Relaxed structures from a DFT study of CH3CHNCH3 adsorbed on Al-terminated θ-CuAl2(001)

They can include metastable forms and reference structures, such as a clean host or a free molecule. Learned potentials proposed many of the starting structures, and made any amorphous part.

A slab (Al64C3Cu24H7N), relaxed in rev-vdW-DF2 with the first 48 atoms held:
99
Lattice="12.0884 0 0 0 12.0884 0 0 0 25" pbc="T T F"
Al 3.979 0.957 6
Al 10.023 0.957 6
Al 0.957 2.065 6
Al 7.001 2.065 6
Al 5.088 3.979 6
Al 11.132 3.979 6
Al 2.065 5.088 6
Al 8.11 5.088 6
Al 3.979 7.001 6
Al 10.023 7.001 6
Al 0.957 8.11 6
Al 7.001 8.11 6
Al 5.088 10.023 6
Al 11.132 10.023 6
Al 2.065 11.132 6
Al 8.11 11.132 6
Cu 0 0 7.218
Cu 6.044 0 7.218
Cu 3.022 3.022 7.218
Cu 9.066 3.022 7.218
Cu 0 6.044 7.218
Cu 6.044 6.044 7.218
Cu 3.022 9.066 7.218
Cu 9.066 9.066 7.218
Al 2.065 0.957 8.435
Al 8.11 0.957 8.435
Al 5.088 2.065 8.435
Al 11.132 2.065 8.435
Al 0.957 3.979 8.435
Al 7.001 3.979 8.435
Al 3.979 5.088 8.435
Al 10.023 5.088 8.435
Al 2.065 7.001 8.435
Al 8.11 7.001 8.435
Al 5.088 8.11 8.435
Al 11.132 8.11 8.435
Al 0.957 10.023 8.435
Al 7.001 10.023 8.435
Al 3.979 11.132 8.435
Al 10.023 11.132 8.435
Cu 0 0 9.653
Cu 6.044 0 9.653
Cu 3.022 3.022 9.653
Cu 9.066 3.022 9.653
Cu 0 6.044 9.653
Cu 6.044 6.044 9.653
Cu 3.022 9.066 9.653
Cu 9.066 9.066 9.653
Al 3.945 0.922 10.845
Al 10.013 0.93 10.818
Al 0.939 2.09 10.774
Al 7.005 2.082 10.809
Al 5.103 3.986 10.808
Al 11.142 3.982 10.824
Al 2.069 5.094 10.826
Al 8.131 5.109 10.8
Al 3.953 6.99 10.819
Al 0.946 8.127 10.812
Al 7.007 8.118 10.826
Al 5.116 10.001 10.765
Al 11.151 10.014 10.812
Al 8.117 11.136 10.824
Al 10.034 7.011 10.851
Al 2.049 11.114 10.909
Cu 6.027 0.022 12.14
Cu 3.043 3.008 12.142
Cu 9.085 3.007 12.115
Cu 6.03 6.067 12.117
Cu 12.076 6.051 12.133
Cu 3.008 9.063 12.107
Cu 9.074 9.056 12.133
Cu 0.008 12.078 12.112
Al 5.248 2.233 13.001
Al 8.173 0.898 13.093
Al 2.014 1.01 13.103
Al 11.18 2.089 13.089
Al 0.944 3.956 13.117
Al 9.984 5.104 13.107
Al 3.923 5.152 13.095
Al 2.052 7.004 13.13
Al 8.13 6.962 13.107
Al 5.105 8.16 13.098
Al 11.265 8.244 13.079
Al 6.976 10.012 13.114
Al 4.03 11.06 13.084
Al 10.031 11.122 13.127
Al 7.086 4.065 13.159
Al 1.024 10.081 13.367
N 2.905 11.949 14.467
C 1.9 10.946 14.995
H 4.508 1.098 15.151
H 0.343 0.301 15.516
H 2.475 10.151 15.513
C 3.661 0.521 15.561
C 0.909 11.562 15.98
H 3.029 1.215 16.135
H 4.072 11.849 16.247
H 0.175 10.802 16.291
H 1.382 11.951 16.897

A slab (Al64C3Cu24H7N), relaxed in rev-vdW-DF2 with the first 48 atoms held:
99
Lattice="12.0884 0 0 0 12.0884 0 0 0 25" pbc="T T F"
Al 3.979 0.957 6
Al 10.023 0.957 6
Al 0.957 2.065 6
Al 7.001 2.065 6
Al 5.088 3.979 6
Al 11.132 3.979 6
Al 2.065 5.088 6
Al 8.11 5.088 6
Al 3.979 7.001 6
Al 10.023 7.001 6
Al 0.957 8.11 6
Al 7.001 8.11 6
Al 5.088 10.023 6
Al 11.132 10.023 6
Al 2.065 11.132 6
Al 8.11 11.132 6
Cu 0 0 7.218
Cu 6.044 0 7.218
Cu 3.022 3.022 7.218
Cu 9.066 3.022 7.218
Cu 0 6.044 7.218
Cu 6.044 6.044 7.218
Cu 3.022 9.066 7.218
Cu 9.066 9.066 7.218
Al 2.065 0.957 8.435
Al 8.11 0.957 8.435
Al 5.088 2.065 8.435
Al 11.132 2.065 8.435
Al 0.957 3.979 8.435
Al 7.001 3.979 8.435
Al 3.979 5.088 8.435
Al 10.023 5.088 8.435
Al 2.065 7.001 8.435
Al 8.11 7.001 8.435
Al 5.088 8.11 8.435
Al 11.132 8.11 8.435
Al 0.957 10.023 8.435
Al 7.001 10.023 8.435
Al 3.979 11.132 8.435
Al 10.023 11.132 8.435
Cu 0 0 9.653
Cu 6.044 0 9.653
Cu 3.022 3.022 9.653
Cu 9.066 3.022 9.653
Cu 0 6.044 9.653
Cu 6.044 6.044 9.653
Cu 3.022 9.066 9.653
Cu 9.066 9.066 9.653
Al 3.96 0.951 10.82
Al 10.031 0.957 10.795
Al 6.974 2.097 10.801
Al 5.079 3.981 10.831
Al 2.095 5.109 10.778
Al 8.131 5.083 10.803
Al 3.995 6.992 10.827
Al 10.015 6.982 10.788
Al 0.94 8.139 10.794
Al 5.11 10.001 10.803
Al 11.132 10.014 10.809
Al 2.076 11.131 10.819
Al 8.131 11.141 10.815
Al 0.903 2.09 10.871
Al 11.129 3.978 10.873
Al 7.008 8.098 10.872
Cu 6.04 0.013 12.108
Cu 9.083 3.023 12.12
Cu 0.01 6.093 12.054
Cu 9.044 9.021 12.148
Cu 3.022 9.055 12.111
Cu 0.002 12.077 12.132
Cu 2.949 3.021 12.175
Cu 6.095 6.047 12.159
Al 2.157 0.823 13.056
Al 8.086 0.927 13.073
Al 5.095 2.103 13.11
Al 6.982 3.936 13.114
Al 0.927 4.081 13.11
Al 3.967 5.113 13.127
Al 8.378 6.737 13.079
Al 2.105 6.965 13.068
Al 5.113 8.143 13.118
Al 11.134 8.108 13.119
Al 0.922 9.959 13.104
Al 6.953 10.009 13.111
Al 4.016 11.091 13.137
Al 9.972 11.096 13.094
Al 10.763 1.661 13.353
Al 10.289 4.876 13.357
N 11.692 4.043 14.601
C 11.305 2.655 15.038
H 1.252 1.931 15.391
H 0.067 5.962 15.389
H 10.371 2.748 15.633
C 11.995 4.934 15.75
C 0.272 1.971 15.903
H 12.063 0.932 16.114
H 0.813 4.617 16.29
H 11.147 4.937 16.457
H 0.432 2.471 16.872

A slab (Al64C3Cu24H7N), relaxed in rev-vdW-DF2 with the first 48 atoms held:
99
Lattice="12.0884 0 0 0 12.0884 0 0 0 25" pbc="T T F"
Al 3.979 0.957 6
Al 10.023 0.957 6
Al 0.957 2.065 6
Al 7.001 2.065 6
Al 5.088 3.979 6
Al 11.132 3.979 6
Al 2.065 5.088 6
Al 8.11 5.088 6
Al 3.979 7.001 6
Al 10.023 7.001 6
Al 0.957 8.11 6
Al 7.001 8.11 6
Al 5.088 10.023 6
Al 11.132 10.023 6
Al 2.065 11.132 6
Al 8.11 11.132 6
Cu 0 0 7.218
Cu 6.044 0 7.218
Cu 3.022 3.022 7.218
Cu 9.066 3.022 7.218
Cu 0 6.044 7.218
Cu 6.044 6.044 7.218
Cu 3.022 9.066 7.218
Cu 9.066 9.066 7.218
Al 2.065 0.957 8.435
Al 8.11 0.957 8.435
Al 5.088 2.065 8.435
Al 11.132 2.065 8.435
Al 0.957 3.979 8.435
Al 7.001 3.979 8.435
Al 3.979 5.088 8.435
Al 10.023 5.088 8.435
Al 2.065 7.001 8.435
Al 8.11 7.001 8.435
Al 5.088 8.11 8.435
Al 11.132 8.11 8.435
Al 0.957 10.023 8.435
Al 7.001 10.023 8.435
Al 3.979 11.132 8.435
Al 10.023 11.132 8.435
Cu 0 0 9.653
Cu 6.044 0 9.653
Cu 3.022 3.022 9.653
Cu 9.066 3.022 9.653
Cu 0 6.044 9.653
Cu 6.044 6.044 9.653
Cu 3.022 9.066 9.653
Cu 9.066 9.066 9.653
Al 3.963 0.931 10.794
Al 0.952 2.085 10.787
Al 7.02 2.072 10.825
Al 5.122 3.954 10.781
Al 11.156 3.981 10.801
Al 8.103 5.083 10.83
Al 9.997 6.969 10.802
Al 0.961 8.113 10.79
Al 6.979 8.111 10.829
Al 5.097 10.02 10.824
Al 11.152 10.016 10.815
Al 2.066 11.147 10.807
Al 8.131 11.151 10.805
Al 10.031 0.967 10.87
Al 2.057 5.087 10.874
Al 3.925 6.983 10.863
Cu 6.045 0.005 12.112
Cu 12.068 0.05 12.147
Cu 3.038 2.979 12.057
Cu 0.02 6.042 12.124
Cu 3.024 9.09 12.124
Cu 9.06 9.053 12.111
Cu 9.122 3.015 12.155
Cu 5.98 6.042 12.177
Al 8.134 0.923 13.118
Al 2.064 0.975 13.129
Al 5.138 2.103 13.062
Al 11.402 2.329 13.077
Al 7 3.949 13.127
Al 3.915 5.04 13.062
Al 10.012 5.121 13.112
Al 8.129 6.953 13.108
Al 11.114 8.145 13.066
Al 5.155 8.221 13.084
Al 7.02 10.044 13.128
Al 0.908 10.067 13.093
Al 9.977 11.146 13.112
Al 3.936 11.207 13.102
Al 1.704 7.419 13.342
Al 1.227 4.186 13.378
N 2.632 5.047 14.59
C 2.266 6.44 15.026
H 3.432 3.225 15.338
H 3.181 6.92 15.432
C 3.083 4.197 15.723
H 0.258 5.964 15.751
C 1.177 6.467 16.101
H 3.914 4.68 16.265
H 0.909 7.507 16.338
H 2.264 4.005 16.433
H 1.487 5.987 17.044
